Relaxed structures from a DFT study of interstitial Cu at the threading edge (a-type) dislocation in GaN (P63mc)

They can include metastable forms and reference structures, such as a clean host or a free molecule. Learned potentials proposed many of the starting structures, and made any amorphous part.

The defect in the dipole's cell (CuGa340N340, charge +1), relaxed in r2SCAN:
681
Lattice="27.1054 0 -0.0001 1.511 27.6512 -0.0001 0 0 10.3674" pbc="T T T"
Ga 19.52 1.543 0.001
Ga 16.188 1.606 0
Ga 22.859 1.597 0
Ga 12.814 1.775 0
Ga 26.253 1.761 0
Ga 2.56 1.947 0
Ga 9.421 1.957 0
Ga 4.124 4.74 0
Ga 7.865 4.758 0
Ga 17.972 9.796 0.001
Ga 21.073 9.762 0.001
Ga 24.165 9.84 0.001
Ga 14.905 9.929 0
Ga 27.199 10.031 0
Ga 19.518 12.531 0.003
Ga 22.579 12.553 0.003
Ga 16.481 12.664 0.002
Ga 25.603 12.736 0.001
Ga 18.008 15.364 0.008
Ga 24.062 15.409 0.008
Ga 15.057 15.651 0
Ga 27 15.756 -0.001
Ga 12.066 15.856 0.001
Ga 2.907 15.967 0.001
Ga 9.042 16.009 0.001
Ga 5.973 16.051 0
Ga 19.533 17.975 0.036
Ga 22.528 17.998 0.035
Ga 13.654 18.606 0.005
Ga 1.314 18.685 0.004
Ga 10.602 18.747 0.004
Ga 4.397 18.796 0.003
Ga 7.506 18.815 0.002
Ga 18.415 21.172 0.033
Ga 23.642 21.203 0.034
Ga 15.364 21.333 0.02
Ga 26.706 21.382 0.02
Ga 2.735 21.507 0.005
Ga 12.255 21.465 0.006
Ga 5.912 21.568 0.003
Ga 9.094 21.552 0.003
Ga 21.034 23.659 0.029
Ga 17.468 23.93 0.01
Ga 24.604 23.953 0.01
Ga 14.096 24.111 0.006
Ga 27.995 24.137 0.006
Ga 10.786 24.247 0.002
Ga 4.218 24.264 0.003
Ga 7.505 24.301 0.002
Ga 19.341 26.478 0.004
Ga 22.723 26.481 0.004
Ga 15.922 26.676 0.005
Ga 26.158 26.682 0.005
Ga 2.459 26.863 0.003
Ga 12.537 26.858 0.003
Ga 5.84 27.01 0.001
Ga 9.17 27.008 0.001
N 5.211 7.796 1.949
N 17.976 9.808 1.945
N 21.076 9.772 1.945
N 14.905 9.947 1.947
N 24.169 9.851 1.944
N 27.21 10.047 1.942
N 11.878 10.141 1.944
N 3.034 10.374 1.922
N 8.943 10.416 1.922
N 5.988 10.649 1.898
N 19.524 12.551 1.937
N 22.573 12.573 1.936
N 16.5 12.694 1.943
N 25.584 12.766 1.94
N 13.508 12.911 1.944
N 1.435 13.064 1.936
N 10.532 13.133 1.937
N 4.438 13.291 1.928
N 7.526 13.312 1.928
N 21.036 15.277 1.915
N 18.039 15.415 1.94
N 24.028 15.46 1.939
N 15.078 15.68 1.945
N 26.977 15.78 1.941
N 12.083 15.878 1.943
N 2.889 15.989 1.94
N 9.056 16.03 1.94
N 5.971 16.067 1.939
N 19.571 18.067 1.932
N 22.487 18.087 1.932
N 16.682 18.437 1.938
N 25.373 18.497 1.936
N 13.669 18.623 1.948
N 1.299 18.699 1.946
N 4.391 18.804 1.947
N 7.509 18.823 1.947
N 10.614 18.76 1.947
N 19.52 1.52 1.966
N 16.193 1.579 1.966
N 22.856 1.566 1.966
N 12.816 1.747 1.965
N 26.252 1.728 1.965
N 2.563 1.918 1.967
N 9.419 1.932 1.968
N 5.995 2.097 1.974
N 17.882 4.27 1.96
N 21.163 4.256 1.959
N 24.47 4.33 1.96
N 14.588 4.365 1.961
N 0.729 4.495 1.962
N 11.242 4.535 1.963
N 4.168 4.711 1.971
N 7.817 4.73 1.972
N 19.523 7.002 1.953
N 22.731 7.024 1.953
N 16.324 7.067 1.954
N 25.953 7.139 1.953
N 13.122 7.207 1.955
N 2.092 7.358 1.951
N 9.893 7.412 1.952
N 6.78 7.807 1.95
N 18.524 21.154 1.964
N 23.529 21.179 1.965
N 15.435 21.313 1.972
N 26.634 21.357 1.971
N 2.71 21.496 1.958
N 9.102 21.547 1.955
N 12.282 21.459 1.958
N 5.908 21.561 1.955
N 21.031 23.612 1.993
N 17.486 23.888 1.973
N 24.584 23.904 1.973
N 14.11 24.076 1.966
N 27.981 24.097 1.965
N 4.211 24.238 1.962
N 10.794 24.224 1.963
N 7.506 24.282 1.962
N 19.348 26.445 1.975
N 22.716 26.446 1.975
N 15.931 26.638 1.969
N 26.15 26.639 1.969
N 2.453 26.826 1.966
N 12.544 26.825 1.966
N 5.835 26.98 1.967
N 9.176 26.98 1.967
Ga 19.867 19.907 2.402
Ga 22.189 19.927 2.402
Ga 17.849 0.666 2.593
Ga 21.192 0.665 2.593
Ga 14.466 0.83 2.595
Ga 24.59 0.828 2.595
Ga 0.894 1.011 2.595
Ga 11.078 1.014 2.595
Ga 4.311 1.183 2.592
Ga 7.677 1.184 2.592
Ga 16.217 3.432 2.592
Ga 19.519 3.372 2.592
Ga 22.829 3.417 2.592
Ga 12.879 3.589 2.592
Ga 26.186 3.567 2.592
Ga 2.485 3.758 2.596
Ga 9.497 3.775 2.596
Ga 5.995 3.975 2.597
Ga 17.908 6.114 2.592
Ga 21.134 6.099 2.592
Ga 14.685 6.211 2.591
Ga 24.372 6.17 2.591
Ga 0.529 6.331 2.59
Ga 11.448 6.376 2.59
Ga 3.819 6.533 2.591
Ga 8.174 6.556 2.592
Ga 19.518 8.838 2.594
Ga 16.4 8.907 2.594
Ga 22.649 8.859 2.594
Ga 13.321 9.05 2.595
Ga 25.758 8.973 2.595
Ga 1.702 9.182 2.596
Ga 10.29 9.243 2.595
Ga 4.611 9.552 2.587
Ga 7.377 9.569 2.587
Ga 17.975 11.636 2.594
Ga 21.057 11.596 2.593
Ga 24.134 11.678 2.594
Ga 14.938 11.787 2.594
Ga 27.157 11.886 2.592
Ga 11.943 11.991 2.591
Ga 3.01 12.193 2.59
Ga 8.972 12.236 2.59
Ga 5.988 12.403 2.59
Ga 19.507 14.361 2.59
Ga 22.579 14.382 2.59
Ga 16.484 14.523 2.595
Ga 25.595 14.592 2.594
Ga 13.515 14.758 2.591
Ga 1.445 14.893 2.591
Ga 10.524 14.963 2.592
Ga 4.45 15.093 2.593
Ga 7.506 15.115 2.593
Ga 21.036 17.052 2.588
Ga 18.024 17.23 2.597
Ga 24.045 17.274 2.596
Ga 15.109 17.526 2.59
Ga 26.956 17.616 2.59
Ga 12.099 17.713 2.594
Ga 2.875 17.809 2.595
Ga 5.957 17.887 2.594
Ga 9.046 17.852 2.594
Ga 16.913 20.256 2.612
Ga 25.15 20.309 2.612
Ga 1.165 20.521 2.601
Ga 13.808 20.454 2.601
Ga 4.329 20.63 2.595
Ga 10.667 20.589 2.595
Ga 7.503 20.651 2.594
Ga 19.127 22.922 2.596
Ga 22.937 22.943 2.597
Ga 15.726 23.133 2.594
Ga 26.352 23.173 2.595
Ga 2.585 23.324 2.593
Ga 12.409 23.29 2.593
Ga 5.872 23.394 2.592
Ga 9.136 23.381 2.592
Ga 21.031 25.535 2.594
Ga 17.585 25.724 2.598
Ga 24.485 25.738 2.599
Ga 14.189 25.909 2.596
Ga 27.901 25.927 2.596
Ga 4.177 26.076 2.593
Ga 7.505 26.124 2.592
Ga 10.827 26.065 2.593
N 20.236 19.864 4.44
N 21.823 19.878 4.44
N 17.912 6.119 4.545
N 21.127 6.106 4.545
N 14.711 6.211 4.544
N 24.347 6.176 4.543
N 0.447 6.323 4.539
N 11.534 6.363 4.54
N 3.561 6.492 4.519
N 8.438 6.512 4.52
N 19.515 8.835 4.538
N 16.403 8.899 4.538
N 22.643 8.856 4.537
N 13.34 9.036 4.536
N 25.741 8.964 4.534
N 1.662 9.165 4.53
N 10.332 9.221 4.531
N 4.539 9.538 4.499
N 7.453 9.554 4.5
N 17.967 11.625 4.533
N 21.056 11.589 4.532
N 24.14 11.668 4.531
N 14.935 11.775 4.535
N 27.159 11.876 4.532
N 11.941 11.973 4.535
N 3.004 12.19 4.521
N 8.978 12.231 4.522
N 5.989 12.369 4.51
N 19.5 14.344 4.523
N 22.587 14.366 4.522
N 16.487 14.52 4.533
N 25.594 14.592 4.532
N 13.513 14.742 4.536
N 1.447 14.886 4.531
N 10.52 14.953 4.532
N 4.455 15.079 4.527
N 7.499 15.099 4.527
N 21.038 17.005 4.501
N 18.072 17.243 4.525
N 24.001 17.289 4.525
N 15.138 17.516 4.539
N 26.929 17.611 4.536
N 12.11 17.704 4.54
N 2.864 17.803 4.537
N 9.045 17.844 4.538
N 5.951 17.881 4.537
N 4.306 20.633 4.548
N 10.688 20.588 4.549
N 7.501 20.653 4.546
N 17.846 0.686 4.561
N 21.195 0.687 4.561
N 14.469 0.849 4.558
N 24.586 0.852 4.558
N 0.89 1.037 4.558
N 11.082 1.034 4.559
N 4.314 1.214 4.562
N 7.674 1.213 4.562
N 16.218 3.446 4.553
N 19.519 3.386 4.553
N 22.827 3.435 4.553
N 12.889 3.602 4.553
N 26.176 3.585 4.553
N 2.47 3.771 4.56
N 9.512 3.785 4.56
N 5.995 4.034 4.573
N 17.104 20.248 4.561
N 24.962 20.304 4.561
N 13.878 20.449 4.555
N 28.203 20.52 4.553
N 19.196 22.936 4.566
N 22.87 22.958 4.566
N 15.765 23.137 4.56
N 26.315 23.18 4.56
N 2.568 23.336 4.555
N 12.425 23.298 4.556
N 5.866 23.405 4.552
N 9.139 23.391 4.553
N 21.031 25.564 4.573
N 17.597 25.736 4.566
N 24.474 25.753 4.566
N 14.198 25.925 4.56
N 27.892 25.948 4.559
N 4.176 26.1 4.558
N 7.505 26.142 4.556
N 10.827 26.085 4.558
Ga 4.885 7.714 5.084
Ga 7.11 7.73 5.085
Ga 19.644 18.101 5.132
Ga 22.417 18.122 5.134
Ga 19.52 1.545 5.184
Ga 16.188 1.607 5.184
Ga 22.86 1.598 5.184
Ga 12.816 1.771 5.184
Ga 26.251 1.757 5.184
Ga 2.558 1.943 5.184
Ga 9.423 1.954 5.184
Ga 5.995 2.131 5.181
Ga 17.882 4.285 5.181
Ga 21.161 4.273 5.182
Ga 24.464 4.349 5.18
Ga 14.592 4.381 5.18
Ga 0.711 4.51 5.177
Ga 11.262 4.546 5.177
Ga 4.123 4.739 5.183
Ga 7.866 4.757 5.184
Ga 19.521 7.005 5.181
Ga 22.718 7.028 5.181
Ga 16.334 7.068 5.18
Ga 25.91 7.14 5.178
Ga 13.167 7.205 5.178
Ga 1.946 7.35 5.178
Ga 10.042 7.4 5.178
Ga 17.972 9.797 5.184
Ga 21.073 9.763 5.184
Ga 24.165 9.842 5.185
Ga 14.909 9.936 5.183
Ga 27.195 10.038 5.183
Ga 11.894 10.126 5.183
Ga 3.013 10.373 5.177
Ga 8.968 10.413 5.177
Ga 5.99 10.573 5.165
Ga 19.517 12.532 5.185
Ga 22.58 12.554 5.185
Ga 16.492 12.682 5.184
Ga 25.591 12.755 5.183
Ga 13.498 12.891 5.183
Ga 1.446 13.053 5.182
Ga 10.525 13.12 5.182
Ga 4.453 13.262 5.181
Ga 7.514 13.283 5.181
Ga 21.037 15.242 5.188
Ga 18.047 15.409 5.18
Ga 24.023 15.455 5.18
Ga 15.071 15.659 5.185
Ga 26.987 15.764 5.185
Ga 12.074 15.859 5.186
Ga 2.9 15.97 5.185
Ga 9.044 16.011 5.185
Ga 5.97 16.052 5.184
Ga 16.715 18.413 5.197
Ga 25.344 18.476 5.198
Ga 13.686 18.603 5.189
Ga 1.284 18.683 5.189
Ga 10.615 18.746 5.188
Ga 4.385 18.795 5.187
Ga 7.506 18.815 5.187
Ga 18.834 21.109 5.152
Ga 23.225 21.134 5.152
Ga 15.538 21.299 5.177
Ga 26.536 21.347 5.177
Ga 2.678 21.497 5.186
Ga 9.109 21.548 5.186
Ga 12.314 21.455 5.186
Ga 5.899 21.564 5.185
Ga 21.031 23.693 5.198
Ga 17.507 23.897 5.193
Ga 24.565 23.917 5.194
Ga 14.122 24.088 5.188
Ga 27.969 24.113 5.188
Ga 10.796 24.238 5.186
Ga 4.208 24.254 5.186
Ga 7.506 24.295 5.185
Ga 19.342 26.485 5.188
Ga 22.722 26.488 5.188
Ga 15.93 26.664 5.188
Ga 26.15 26.67 5.189
Ga 12.543 26.848 5.186
Ga 2.452 26.853 5.186
Ga 5.838 27.005 5.184
Ga 9.172 27.003 5.184
N 19.52 1.518 7.149
N 12.817 1.745 7.149
N 26.251 1.726 7.148
N 17.882 4.269 7.143
N 21.163 4.255 7.143
N 24.469 4.329 7.144
N 14.588 4.365 7.144
N 0.729 4.494 7.146
N 11.243 4.535 7.147
N 19.523 7.001 7.136
N 22.731 7.023 7.136
N 16.324 7.067 7.137
N 25.953 7.139 7.137
N 13.122 7.208 7.138
N 2.091 7.359 7.134
N 9.893 7.412 7.135
N 5.211 7.797 7.132
N 6.779 7.807 7.133
N 17.976 9.807 7.129
N 21.076 9.771 7.128
N 14.906 9.948 7.13
N 24.169 9.851 7.127
N 27.209 10.049 7.125
N 11.879 10.142 7.128
N 3.034 10.375 7.106
N 8.943 10.417 7.106
N 5.987 10.65 7.082
N 19.524 12.55 7.121
N 22.573 12.571 7.12
N 16.502 12.697 7.124
N 25.58 12.77 7.121
N 13.509 12.913 7.128
N 1.434 13.066 7.12
N 10.533 13.134 7.121
N 4.437 13.292 7.112
N 7.526 13.313 7.112
N 21.036 15.271 7.111
N 18.049 15.419 7.112
N 24.017 15.465 7.111
N 15.083 15.684 7.129
N 26.972 15.784 7.126
N 12.086 15.879 7.127
N 2.886 15.99 7.123
N 9.057 16.03 7.123
N 5.97 16.068 7.123
N 19.6 18.087 7.062
N 22.455 18.111 7.064
N 16.697 18.439 7.137
N 25.357 18.499 7.137
N 13.678 18.623 7.131
N 1.29 18.699 7.129
N 4.388 18.804 7.129
N 7.509 18.823 7.13
N 10.617 18.759 7.13
N 18.648 21.131 7.09
N 23.409 21.156 7.089
N 15.455 21.319 7.119
N 26.616 21.363 7.119
N 2.703 21.496 7.134
N 9.104 21.547 7.136
N 12.289 21.459 7.134
N 5.906 21.561 7.136
N 14.113 24.073 7.147
N 27.979 24.094 7.147
N 4.21 24.237 7.145
N 10.795 24.223 7.145
N 7.506 24.281 7.145
N 2.452 26.824 7.148
N 12.545 26.824 7.149
N 16.194 1.578 7.151
N 22.855 1.565 7.15
N 2.562 1.917 7.15
N 9.419 1.932 7.151
N 5.995 2.096 7.157
N 4.168 4.711 7.154
N 7.818 4.73 7.155
N 21.031 23.611 7.184
N 17.497 23.869 7.159
N 24.573 23.886 7.159
N 19.349 26.443 7.16
N 22.714 26.444 7.16
N 15.934 26.633 7.152
N 26.147 26.634 7.152
N 5.834 26.98 7.15
N 9.176 26.98 7.15
Ga 17.849 0.663 7.777
Ga 21.192 0.663 7.777
Ga 14.468 0.827 7.777
Ga 24.589 0.825 7.777
Ga 0.894 1.011 7.778
Ga 11.078 1.013 7.778
Ga 4.311 1.183 7.775
Ga 7.678 1.184 7.775
Ga 16.217 3.431 7.776
Ga 19.519 3.371 7.776
Ga 22.829 3.416 7.776
Ga 12.88 3.588 7.776
Ga 26.186 3.566 7.776
Ga 2.485 3.757 7.78
Ga 9.497 3.775 7.78
Ga 5.995 3.975 7.78
Ga 17.908 6.114 7.775
Ga 21.134 6.098 7.775
Ga 14.685 6.21 7.775
Ga 24.372 6.17 7.774
Ga 0.529 6.33 7.773
Ga 11.448 6.376 7.773
Ga 3.819 6.533 7.774
Ga 8.174 6.556 7.776
Ga 19.518 8.838 7.777
Ga 16.399 8.907 7.778
Ga 22.649 8.859 7.777
Ga 25.758 8.973 7.778
Ga 13.322 9.05 7.778
Ga 1.702 9.183 7.778
Ga 10.29 9.244 7.779
Ga 4.611 9.552 7.771
Ga 7.377 9.569 7.771
Ga 17.974 11.635 7.778
Ga 21.057 11.594 7.777
Ga 24.135 11.678 7.777
Ga 14.94 11.789 7.776
Ga 27.155 11.888 7.774
Ga 11.943 11.992 7.775
Ga 3.009 12.194 7.774
Ga 8.972 12.237 7.774
Ga 5.988 12.404 7.773
Ga 19.503 14.355 7.778
Ga 22.582 14.376 7.777
Ga 16.488 14.525 7.775
Ga 25.591 14.595 7.773
Ga 13.517 14.759 7.776
Ga 1.443 14.894 7.776
Ga 10.525 14.964 7.775
Ga 4.449 15.094 7.777
Ga 7.506 15.115 7.776
Ga 21.035 17.045 7.761
Ga 18.037 17.22 7.774
Ga 24.031 17.264 7.775
Ga 15.111 17.526 7.782
Ga 26.953 17.616 7.783
Ga 12.102 17.715 7.777
Ga 2.872 17.811 7.778
Ga 5.956 17.887 7.777
Ga 9.047 17.852 7.777
Ga 16.901 20.274 7.78
Ga 25.16 20.329 7.779
Ga 1.159 20.525 7.772
Ga 13.814 20.458 7.771
Ga 4.327 20.631 7.773
Ga 10.67 20.59 7.773
Ga 7.503 20.652 7.774
Ga 19.14 22.911 7.793
Ga 22.926 22.933 7.793
Ga 15.725 23.135 7.778
Ga 26.354 23.174 7.779
Ga 2.585 23.323 7.775
Ga 12.409 23.29 7.775
Ga 5.872 23.393 7.775
Ga 9.136 23.38 7.775
Ga 21.031 25.53 7.781
Ga 17.588 25.716 7.775
Ga 24.482 25.73 7.775
Ga 14.189 25.909 7.777
Ga 27.901 25.926 7.777
Ga 4.177 26.076 7.776
Ga 7.505 26.123 7.775
Ga 10.827 26.065 7.775
Ga 19.675 19.781 7.859
Ga 22.385 19.805 7.861
N 17.848 0.68 9.745
N 21.193 0.681 9.745
N 14.467 0.856 9.74
N 24.589 0.86 9.74
N 0.893 1.044 9.741
N 11.079 1.041 9.741
N 4.315 1.218 9.745
N 7.673 1.216 9.746
N 16.219 3.445 9.737
N 19.519 3.384 9.737
N 22.826 3.434 9.736
N 12.888 3.605 9.736
N 26.177 3.588 9.736
N 2.471 3.774 9.743
N 9.511 3.787 9.744
N 17.913 6.118 9.729
N 21.127 6.105 9.728
N 14.711 6.21 9.727
N 24.346 6.176 9.727
N 0.447 6.323 9.723
N 11.533 6.363 9.723
N 3.562 6.492 9.703
N 8.438 6.512 9.704
N 19.516 8.835 9.721
N 16.403 8.897 9.721
N 22.642 8.855 9.72
N 13.338 9.032 9.719
N 25.741 8.962 9.718
N 1.665 9.161 9.713
N 10.332 9.22 9.715
N 4.54 9.536 9.682
N 7.453 9.553 9.683
N 17.967 11.623 9.717
N 21.056 11.588 9.715
N 24.14 11.666 9.715
N 14.927 11.763 9.717
N 27.169 11.864 9.714
N 11.937 11.97 9.718
N 3.008 12.187 9.705
N 8.977 12.229 9.705
N 5.99 12.367 9.693
N 19.497 14.347 9.709
N 22.59 14.369 9.708
N 16.459 14.488 9.711
N 25.624 14.56 9.71
N 13.5 14.735 9.719
N 1.459 14.879 9.714
N 10.514 14.949 9.715
N 4.46 15.075 9.71
N 7.499 15.096 9.71
N 21.037 17.058 9.683
N 17.985 17.163 9.697
N 24.087 17.208 9.697
N 15.093 17.503 9.723
N 26.973 17.598 9.721
N 12.089 17.698 9.722
N 2.884 17.797 9.719
N 9.038 17.84 9.72
N 5.957 17.878 9.719
N 19.341 19.721 9.69
N 22.723 19.748 9.693
N 16.791 20.283 9.722
N 25.272 20.342 9.721
N 1.202 20.524 9.725
N 13.77 20.452 9.726
N 4.339 20.632 9.727
N 10.653 20.587 9.727
N 7.5 20.652 9.727
N 15.721 23.156 9.748
N 26.359 23.201 9.748
N 2.586 23.345 9.739
N 12.406 23.306 9.74
N 5.871 23.409 9.736
N 9.134 23.394 9.736
N 17.586 25.753 9.743
N 24.486 25.772 9.742
N 14.187 25.941 9.741
N 27.903 25.964 9.74
N 4.18 26.107 9.741
N 7.505 26.146 9.74
N 10.822 26.092 9.741
N 5.996 4.035 9.756
N 19.123 22.914 9.762
N 22.944 22.941 9.761
N 21.031 25.535 9.759
Cu 21.027 20.286 9.967
Ga 4.886 7.714 10.267
Ga 7.111 7.729 10.269
Ga 5.99 10.571 10.349
Ga 5.995 2.133 10.365
Ga 17.882 4.284 10.365
Ga 21.16 4.272 10.365
Ga 24.463 4.349 10.363
Ga 14.593 4.38 10.363
Ga 0.712 4.511 10.361
Ga 11.261 4.546 10.361
Ga 19.521 7.004 10.365
Ga 22.718 7.027 10.364
Ga 16.334 7.066 10.364
Ga 25.909 7.139 10.362
Ga 13.166 7.202 10.361
Ga 1.947 7.348 10.362
Ga 10.042 7.4 10.362
Ga 11.893 10.124 10.366
Ga 3.014 10.37 10.361
Ga 8.968 10.412 10.361
Ga 13.494 12.886 10.366
Ga 1.45 13.048 10.365
Ga 10.523 13.118 10.366
Ga 4.455 13.26 10.364
Ga 7.514 13.281 10.365
Ga 21.038 15.254 10.362
Ga 16.664 18.419 10.358
Ga 25.393 18.484 10.358
